Relaxed surfaces of Sm2Pt3Ge5 (Ibam)

Miller indices refer to the conventional cell with roughly a = 10.3 Å, b = 11.9 Å, c = 6.3 Å. A slab's termination, or an adsorbate's site, needn't be the most stable one. Unless it was free, the lattice is the bulk crystal's, which may come from another functional.

A (101) slab (20 Ge, 12 Pt and 8 Sm atoms), relaxed in r2SCAN:
40
Lattice="8.3968 0 0 0.149 8.3955 0 0 0 24.9961" pbc="T T F"
Ge 3.294 5.24 8.007
Pt 7.132 1.057 8.189
Ge 0.724 5.104 8.243
Ge 4.654 0.98 8.253
Ge 7.131 6.952 8.311
Ge 0.634 2.503 8.629
Pt 3.106 2.91 8.667
Sm 1.811 8.053 8.664
Sm 6.146 3.977 8.779
Pt 4.678 6.933 9.161
Pt 8.453 6.086 10.5
Ge 4.261 2.297 10.748
Sm 6.833 0.612 10.984
Pt 1.773 1.821 11.011
Ge 8.333 3.643 11.057
Ge 6.016 5.973 11.12
Ge 3.817 8.225 11.104
Sm 2.906 5.018 11.31
Ge 1.246 7.838 11.731
Pt 5.984 3.555 11.951
Pt 4.925 7.163 13.045
Ge 1.267 2.88 13.265
Sm 8.004 5.7 13.686
Ge 7.093 2.493 13.892
Ge 4.894 4.745 13.876
Ge 2.577 7.075 13.939
Pt 0.591 0.502 13.985
Sm 3.927 1.71 14.013
Ge 6.5 0.025 14.248
Pt 2.457 4.632 14.496
Pt 6.232 3.785 15.835
Sm 4.764 6.74 16.217
Sm 0.702 2.665 16.332
Pt 7.804 7.808 16.329
Ge 1.879 8.215 16.367
Ge 6.107 1.343 16.744
Ge 3.779 3.765 16.685
Pt 3.629 1.266 16.807
Ge 1.789 5.614 16.753
Ge 7.616 5.478 16.989

A (121) slab (30 Ge, 18 Pt and 12 Sm atoms), relaxed in r2SCAN:
60
Lattice="8.3968 0 0 -3.8178 11.3551 0 0 0 27.2681" pbc="T T F"
Sm 2.723 1.286 8.126
Sm 3.947 9.818 8.203
Ge 5.744 1.019 8.495
Ge -1.346 9.571 8.522
Ge 3.786 6.668 8.587
Ge -0.116 1.332 8.736
Pt 0.641 3.604 9.18
Ge 3.021 4.323 9.24
Pt 0.962 10.213 9.201
Pt -2.44 7.511 9.406
Ge -0.709 5.835 9.613
Ge 2.08 8.206 9.96
Pt 4.593 2.598 10.153
Ge 6.904 3.38 10.403
Pt -2.747 11.098 10.409
Pt 1.574 5.872 10.731
Ge 3.512 0.348 10.751
Ge 4.614 8.85 10.947
Sm 6.639 0.18 11.53
Sm 4.923 5.546 11.615
Sm -0.517 8.621 11.611
Sm 1.655 2.7 11.794
Ge -0.381 5.377 12.311
Pt 2.722 8.075 12.525
Ge 4.696 2.489 12.667
Pt 7.122 3.124 12.914
Ge -2.512 10.968 12.884
Ge 2.283 5.641 13.119
Pt 3.697 0.237 13.233
Ge 5.146 8.427 13.434
Ge 1.648 9.992 13.834
Pt -1.482 6.827 14.035
Ge -0.068 1.423 14.149
Pt 3.49 3.94 14.354
Ge 0.909 7.451 14.384
Ge 5.916 4.575 14.602
Pt 4.072 10.344 14.743
Ge 2.596 1.687 14.957
Sm 0.56 4.364 15.474
Sm 5.689 1.518 15.653
Sm 3.973 6.884 15.738
Sm -1.086 9.799 15.657
Ge 2.18 9.569 16.321
Pt 0.641 1.192 16.537
Ge -1.297 6.717 16.517
Ge 3.708 3.684 16.865
Pt 1.145 7.321 16.859
Pt 6.018 4.466 17.115
Ge 4.714 10.213 17.308
Ge 2.924 1.229 17.655
Pt 0.838 10.908 17.862
Ge -0.806 2.741 18.028
Pt 1.574 3.46 18.089
Pt -2.565 8.207 18.067
Ge 2.331 5.732 18.532
Ge 6.826 0.397 18.681
Ge -0.257 8.848 18.746
Ge 4.868 6.045 18.773
Sm -0.508 5.778 19.142
Sm 2.847 8.602 19.065

A (021) slab (50 Ge, 30 Pt and 20 Sm atoms), relaxed in r2SCAN:
100
Lattice="10.1889 0 0 0 17.2427 0 0 0 24.4541" pbc="T T F"
Ge 8.551 4.96 7.542
Ge 6.732 13.582 7.542
Ge 10.146 2.785 7.64
Ge 5.138 11.406 7.64
Ge 5.066 6.977 7.746
Ge 0.029 15.599 7.746
Ge 5.008 2.478 7.84
Ge 0.087 11.099 7.84
Ge 6.592 0.368 7.898
Ge 8.691 8.99 7.898
Pt 9.037 0.576 7.99
Pt 6.246 9.198 7.99
Sm 2.293 0.628 8.11
Pt 6.166 4.699 8.137
Sm 2.801 9.249 8.11
Pt 9.118 13.321 8.137
Sm 2.752 4.807 8.208
Sm 2.342 13.428 8.208
Pt 9.97 6.87 8.252
Pt 5.313 15.491 8.252
Ge 10.013 4.89 9.785
Ge 5.27 13.511 9.785
Sm 7.732 2.731 9.909
Ge 1.572 7.197 9.918
Sm 7.551 11.353 9.909
Ge 3.523 15.819 9.918
Pt 5.124 0.556 10.028
Pt 1.141 2.815 10.002
Pt 10.159 9.177 10.028
Pt 3.953 11.436 10.002
Ge 0 0.566 10.126
Sm 7.428 6.993 10.07
Ge 5.095 9.187 10.126
Sm 7.855 15.615 10.07
Ge 3.573 2.539 10.194
Pt 3.976 6.958 10.247
Ge 1.522 11.16 10.194
Pt 1.119 15.579 10.247
Ge 5.058 4.731 10.283
Ge 0.036 13.353 10.283
Ge 0.003 7.3 11.973
Ge 5.091 15.922 11.973
Ge 6.633 0.883 12.054
Sm 2.324 5.03 12.142
Pt 9.035 5.098 12.094
Ge 8.65 9.504 12.054
Sm 2.771 13.651 12.142
Pt 6.249 13.719 12.094
Pt 5.039 2.865 12.227
Ge 10.153 2.865 12.227
Pt 0.056 11.487 12.227
Ge 5.131 11.487 12.227
Sm 2.324 0.701 12.312
Sm 2.771 9.322 12.312
Pt 9.035 0.632 12.36
Ge 6.633 4.848 12.4
Pt 6.249 9.254 12.36
Ge 8.65 13.469 12.4
Ge 5.091 7.051 12.481
Ge 0.003 15.673 12.481
Ge 5.058 0.999 14.171
Pt 1.119 7.394 14.207
Ge 0.036 9.621 14.171
Pt 3.976 16.015 14.207
Ge 3.573 3.192 14.26
Ge 0 5.165 14.328
Ge 1.522 11.813 14.26
Ge 5.095 13.786 14.328
Pt 5.124 5.175 14.426
Sm 7.855 7.358 14.385
Pt 10.159 13.796 14.426
Sm 7.428 15.98 14.385
Pt 1.141 2.916 14.452
Sm 7.732 2.999 14.545
Ge 3.523 7.155 14.536
Pt 3.953 11.537 14.452
Sm 7.551 11.621 14.545
Ge 1.572 15.776 14.536
Ge 10.013 0.841 14.669
Ge 5.27 9.462 14.669
Sm 2.752 0.924 16.246
Pt 5.313 7.482 16.202
Sm 2.342 9.545 16.246
Pt 9.97 16.103 16.202
Pt 6.166 1.031 16.317
Sm 2.293 5.103 16.344
Pt 9.118 9.653 16.317
Sm 2.801 13.724 16.344
Pt 9.037 5.154 16.464
Pt 6.246 13.775 16.464
Ge 5.008 3.253 16.614
Ge 6.592 5.362 16.556
Ge 0.087 11.874 16.614
Ge 8.691 13.984 16.556
Ge 0.029 7.375 16.708
Ge 5.066 15.996 16.708
Ge 10.146 2.946 16.814
Ge 5.138 11.567 16.814
Ge 8.551 0.77 16.912
Ge 6.732 9.391 16.912

A (010) slab (20 Ge, 12 Pt and 8 Sm atoms), relaxed in r2SCAN:
40
Lattice="6.3008 0 0 0 10.1889 0 0 0 27.7665" pbc="T T F"
Ge 1.575 0 7.929
Ge 4.726 0 7.929
Pt 0 1.338 9.433
Pt 3.15 8.851 9.433
Sm 3.15 2.38 9.525
Sm 0 7.809 9.525
Ge 0 3.717 9.714
Ge 3.15 6.472 9.714
Ge 1.575 0 10.843
Ge 4.726 0 10.843
Pt 1.575 5.094 11.032
Pt 4.726 5.094 11.032
Ge 3.15 3.512 12.224
Ge 0 6.677 12.224
Pt 3.15 1.077 12.5
Sm 0 2.344 12.526
Sm 3.15 7.845 12.526
Pt 0 9.112 12.5
Ge 1.575 5.094 13.661
Ge 4.726 5.094 13.661
Ge 1.575 0 14.106
Ge 4.726 0 14.106
Sm 3.15 2.75 15.24
Sm 0 7.439 15.24
Pt 0 4.017 15.267
Pt 3.15 6.172 15.267
Ge 0 1.582 15.542
Ge 3.15 8.607 15.542
Pt 1.575 0 16.735
Pt 4.726 0 16.735
Ge 1.575 5.094 16.923
Ge 4.726 5.094 16.923
Ge 3.15 1.377 18.052
Ge 0 8.812 18.052
Sm 0 2.714 18.242
Sm 3.15 7.475 18.242
Pt 3.15 3.757 18.334
Pt 0 6.432 18.334
Ge 1.575 5.094 19.837
Ge 4.726 5.094 19.837
